Relaxed structures from a DFT study of BCl3 adsorbed on Cu(111)

They can include metastable forms and reference structures, such as a clean host or a free molecule. Learned potentials proposed many of the starting structures, and made any amorphous part.

A slab (BCl3Cu64), relaxed in rev-vdW-DF2 with the first 32 atoms held:
68
Lattice="10.2041 0 0 -5.102 8.837 0 0 0 22.5" pbc="T T F"
Cu 1.276 0.736 6
Cu 3.826 0.736 6
Cu 6.378 0.736 6
Cu 8.929 0.736 6
Cu 0 2.946 6
Cu 2.551 2.946 6
Cu 5.102 2.946 6
Cu 7.653 2.946 6
Cu -1.276 5.155 6
Cu 1.275 5.155 6
Cu 3.826 5.155 6
Cu 6.378 5.155 6
Cu -2.551 7.364 6
Cu 0 7.364 6
Cu 2.551 7.364 6
Cu 5.102 7.364 6
Cu 0 0 8.083
Cu 2.551 0 8.083
Cu 5.102 0 8.083
Cu 7.653 0 8.083
Cu -1.276 2.209 8.083
Cu 1.275 2.209 8.083
Cu 3.826 2.209 8.083
Cu 6.378 2.209 8.083
Cu -2.551 4.418 8.083
Cu 0 4.418 8.083
Cu 2.551 4.418 8.083
Cu 5.102 4.418 8.083
Cu -3.827 6.628 8.083
Cu -1.276 6.628 8.083
Cu 1.276 6.628 8.083
Cu 3.826 6.628 8.083
Cu 2.518 1.497 10.134
Cu 1.242 3.702 10.132
Cu 3.793 3.701 10.132
Cu -2.583 5.907 10.143
Cu -0.03 5.909 10.133
Cu 2.517 5.911 10.132
Cu 5.065 5.908 10.134
Cu -3.859 8.119 10.142
Cu -1.305 8.12 10.143
Cu -0.047 1.486 10.159
Cu 5.085 1.485 10.162
Cu 7.618 1.493 10.203
Cu -1.32 3.695 10.159
Cu 6.359 3.691 10.162
Cu 1.242 8.133 10.159
Cu 3.792 8.134 10.159
Cu 1.245 0.761 12.182
Cu 3.77 0.76 12.18
Cu -0.008 2.991 12.173
Cu 2.506 2.973 12.197
Cu 5.02 2.993 12.175
Cu -1.314 5.192 12.182
Cu 1.23 5.181 12.197
Cu 3.78 5.18 12.197
Cu 6.329 5.193 12.18
Cu 2.509 7.348 12.173
Cu -2.594 7.389 12.202
Cu -0.051 7.379 12.182
Cu 5.066 7.378 12.182
Cu 6.34 0.767 12.301
Cu 8.875 0.767 12.295
Cu 7.608 2.964 12.301
B 7.598 1.499 14.158
Cl 6.075 0.613 14.775
Cl 9.126 0.62 14.774
Cl 7.601 3.261 14.773

A slab (BCl3Cu64), relaxed in rev-vdW-DF2 with the first 32 atoms held:
68
Lattice="10.2041 0 0 -5.102 8.837 0 0 0 22.5" pbc="T T F"
Cu 1.276 0.736 6
Cu 3.826 0.736 6
Cu 6.378 0.736 6
Cu 8.929 0.736 6
Cu 0 2.946 6
Cu 2.551 2.946 6
Cu 5.102 2.946 6
Cu 7.653 2.946 6
Cu -1.276 5.155 6
Cu 1.275 5.155 6
Cu 3.826 5.155 6
Cu 6.378 5.155 6
Cu -2.551 7.364 6
Cu 0 7.364 6
Cu 2.551 7.364 6
Cu 5.102 7.364 6
Cu 0 0 8.083
Cu 2.551 0 8.083
Cu 5.102 0 8.083
Cu 7.653 0 8.083
Cu -1.276 2.209 8.083
Cu 1.275 2.209 8.083
Cu 3.826 2.209 8.083
Cu 6.378 2.209 8.083
Cu -2.551 4.418 8.083
Cu 0 4.418 8.083
Cu 2.551 4.418 8.083
Cu 5.102 4.418 8.083
Cu -3.827 6.628 8.083
Cu -1.276 6.628 8.083
Cu 1.276 6.628 8.083
Cu 3.826 6.628 8.083
Cu 2.518 1.492 10.149
Cu 5.068 1.494 10.147
Cu 7.618 1.492 10.149
Cu -1.31 3.702 10.149
Cu 1.242 3.703 10.149
Cu 3.793 3.702 10.148
Cu 6.342 3.702 10.148
Cu -2.586 5.91 10.147
Cu -0.034 5.911 10.149
Cu 2.518 5.91 10.148
Cu 5.068 5.91 10.148
Cu -3.86 8.12 10.149
Cu -1.309 8.12 10.149
Cu 1.241 8.12 10.149
Cu 3.792 8.119 10.149
Cu -0.034 1.492 10.152
Cu 1.237 0.759 12.207
Cu 3.788 0.76 12.207
Cu 6.333 0.76 12.207
Cu 8.884 0.759 12.207
Cu -0.042 2.973 12.207
Cu 2.513 2.971 12.206
Cu 5.061 2.97 12.211
Cu 7.609 2.971 12.205
Cu -1.318 5.181 12.207
Cu 1.235 5.181 12.208
Cu 3.785 5.179 12.211
Cu 6.336 5.179 12.211
Cu -2.591 7.386 12.207
Cu -0.042 7.388 12.213
Cu 2.508 7.386 12.207
Cu 5.061 7.385 12.206
Cl 8.653 0.604 15.542
B -0.05 1.502 15.541
Cl -0.077 3.251 15.542
Cl 1.478 0.651 15.552

A slab (BCl3Cu64), relaxed in rev-vdW-DF2 with the first 32 atoms held:
68
Lattice="10.2041 0 0 -5.102 8.837 0 0 0 22.5" pbc="T T F"
Cu 1.276 0.736 6
Cu 3.826 0.736 6
Cu 6.378 0.736 6
Cu 8.929 0.736 6
Cu 0 2.946 6
Cu 2.551 2.946 6
Cu 5.102 2.946 6
Cu 7.653 2.946 6
Cu -1.276 5.155 6
Cu 1.275 5.155 6
Cu 3.826 5.155 6
Cu 6.378 5.155 6
Cu -2.551 7.364 6
Cu 0 7.364 6
Cu 2.551 7.364 6
Cu 5.102 7.364 6
Cu 0 0 8.083
Cu 2.551 0 8.083
Cu 5.102 0 8.083
Cu 7.653 0 8.083
Cu -1.276 2.209 8.083
Cu 1.275 2.209 8.083
Cu 3.826 2.209 8.083
Cu 6.378 2.209 8.083
Cu -2.551 4.418 8.083
Cu 0 4.418 8.083
Cu 2.551 4.418 8.083
Cu 5.102 4.418 8.083
Cu -3.827 6.628 8.083
Cu -1.276 6.628 8.083
Cu 1.276 6.628 8.083
Cu 3.826 6.628 8.083
Cu 5.067 1.496 10.132
Cu -1.311 3.7 10.137
Cu 1.245 3.699 10.14
Cu 3.796 3.699 10.13
Cu 6.339 3.7 10.132
Cu -2.587 5.907 10.136
Cu -0.033 5.91 10.145
Cu 2.52 5.908 10.139
Cu -1.308 8.123 10.136
Cu 1.242 8.122 10.137
Cu -0.034 1.485 10.18
Cu 2.497 1.483 10.165
Cu 7.639 1.48 10.163
Cu 5.066 5.932 10.165
Cu -3.865 8.122 10.174
Cu 3.798 8.123 10.18
Cu 3.795 0.759 12.182
Cu 6.316 0.758 12.181
Cu -0.046 3.014 12.172
Cu 2.51 2.984 12.181
Cu 5.056 2.972 12.193
Cu 7.603 2.986 12.181
Cu -1.317 5.181 12.206
Cu 1.23 5.18 12.21
Cu 3.772 5.17 12.18
Cu 6.342 5.17 12.182
Cu -2.557 7.367 12.168
Cu -0.044 7.386 12.206
Cu 2.468 7.368 12.171
Cu 1.224 0.756 12.297
Cu 8.881 0.762 12.303
Cu 5.058 7.398 12.297
B 5.085 8.828 14.149
Cl 1.504 0.878 14.766
Cl 8.66 0.874 14.767
Cl 5.077 7.067 14.767

A slab (BCl3Cu64), relaxed in rev-vdW-DF2 with the first 32 atoms held:
68
Lattice="10.2041 0 0 -5.102 8.837 0 0 0 22.5" pbc="T T F"
Cu 1.276 0.736 6
Cu 3.826 0.736 6
Cu 6.378 0.736 6
Cu 8.929 0.736 6
Cu 0 2.946 6
Cu 2.551 2.946 6
Cu 5.102 2.946 6
Cu 7.653 2.946 6
Cu -1.276 5.155 6
Cu 1.275 5.155 6
Cu 3.826 5.155 6
Cu 6.378 5.155 6
Cu -2.551 7.364 6
Cu 0 7.364 6
Cu 2.551 7.364 6
Cu 5.102 7.364 6
Cu 0 0 8.083
Cu 2.551 0 8.083
Cu 5.102 0 8.083
Cu 7.653 0 8.083
Cu -1.276 2.209 8.083
Cu 1.275 2.209 8.083
Cu 3.826 2.209 8.083
Cu 6.378 2.209 8.083
Cu -2.551 4.418 8.083
Cu 0 4.418 8.083
Cu 2.551 4.418 8.083
Cu 5.102 4.418 8.083
Cu -3.827 6.628 8.083
Cu -1.276 6.628 8.083
Cu 1.276 6.628 8.083
Cu 3.826 6.628 8.083
Cu -0.033 1.493 10.148
Cu 2.516 1.493 10.148
Cu 5.068 1.493 10.149
Cu 7.619 1.493 10.149
Cu -1.309 3.701 10.148
Cu 1.241 3.7 10.148
Cu 3.792 3.701 10.147
Cu 6.343 3.702 10.149
Cu -2.585 5.911 10.149
Cu -0.035 5.91 10.149
Cu 2.518 5.91 10.149
Cu 5.068 5.911 10.149
Cu -3.86 8.121 10.147
Cu -1.31 8.12 10.149
Cu 3.793 8.12 10.149
Cu 1.241 8.12 10.152
Cu 1.234 0.76 12.211
Cu 3.782 0.762 12.205
Cu 6.335 0.763 12.207
Cu 8.89 0.762 12.206
Cu -0.041 2.97 12.211
Cu 2.51 2.97 12.211
Cu 5.059 2.972 12.207
Cu 7.612 2.972 12.208
Cu -1.319 5.177 12.207
Cu 1.234 5.176 12.206
Cu 3.786 5.177 12.207
Cu 6.336 5.179 12.213
Cu -2.595 7.388 12.207
Cu -0.044 7.387 12.207
Cu 2.512 7.387 12.207
Cu 5.063 7.388 12.207
Cl 6.292 1.039 15.544
Cl -0.273 7.223 15.544
B 1.224 8.127 15.542
Cl 2.755 7.282 15.552

A slab (BCl3Cu64), relaxed in rev-vdW-DF2 with the first 32 atoms held:
68
Lattice="10.2041 0 0 -5.102 8.837 0 0 0 22.5" pbc="T T F"
Cu 1.276 0.736 6
Cu 3.826 0.736 6
Cu 6.378 0.736 6
Cu 8.929 0.736 6
Cu 0 2.946 6
Cu 2.551 2.946 6
Cu 5.102 2.946 6
Cu 7.653 2.946 6
Cu -1.276 5.155 6
Cu 1.275 5.155 6
Cu 3.826 5.155 6
Cu 6.378 5.155 6
Cu -2.551 7.364 6
Cu 0 7.364 6
Cu 2.551 7.364 6
Cu 5.102 7.364 6
Cu 0 0 8.083
Cu 2.551 0 8.083
Cu 5.102 0 8.083
Cu 7.653 0 8.083
Cu -1.276 2.209 8.083
Cu 1.275 2.209 8.083
Cu 3.826 2.209 8.083
Cu 6.378 2.209 8.083
Cu -2.551 4.418 8.083
Cu 0 4.418 8.083
Cu 2.551 4.418 8.083
Cu 5.102 4.418 8.083
Cu -3.827 6.628 8.083
Cu -1.276 6.628 8.083
Cu 1.276 6.628 8.083
Cu 3.826 6.628 8.083
Cu 2.518 1.492 10.132
Cu 5.069 1.492 10.132
Cu -1.307 3.698 10.143
Cu 1.245 3.7 10.133
Cu 3.793 3.701 10.132
Cu 6.34 3.699 10.134
Cu -2.583 5.91 10.142
Cu -0.029 5.911 10.143
Cu -1.308 8.124 10.134
Cu -0.044 1.487 10.159
Cu 7.635 1.481 10.162
Cu 2.517 5.923 10.159
Cu 5.067 5.925 10.159
Cu -3.872 8.114 10.158
Cu 1.259 8.112 10.162
Cu 3.791 8.121 10.204
Cu 1.27 0.781 12.172
Cu 3.783 0.764 12.198
Cu 6.296 0.784 12.175
Cu -0.038 2.983 12.182
Cu 2.507 2.971 12.198
Cu 5.057 2.97 12.198
Cu 7.604 2.983 12.181
Cu 3.785 5.138 12.173
Cu -1.318 5.179 12.204
Cu 1.224 5.168 12.181
Cu 6.342 5.168 12.182
Cu -2.58 7.389 12.183
Cu -0.057 7.388 12.181
Cu 8.884 0.757 12.3
Cu 2.512 7.393 12.302
Cu 5.051 7.394 12.295
B 3.786 8.123 14.15
Cl 8.888 1.048 14.769
Cl 2.266 7.234 14.766
Cl 5.314 7.245 14.769
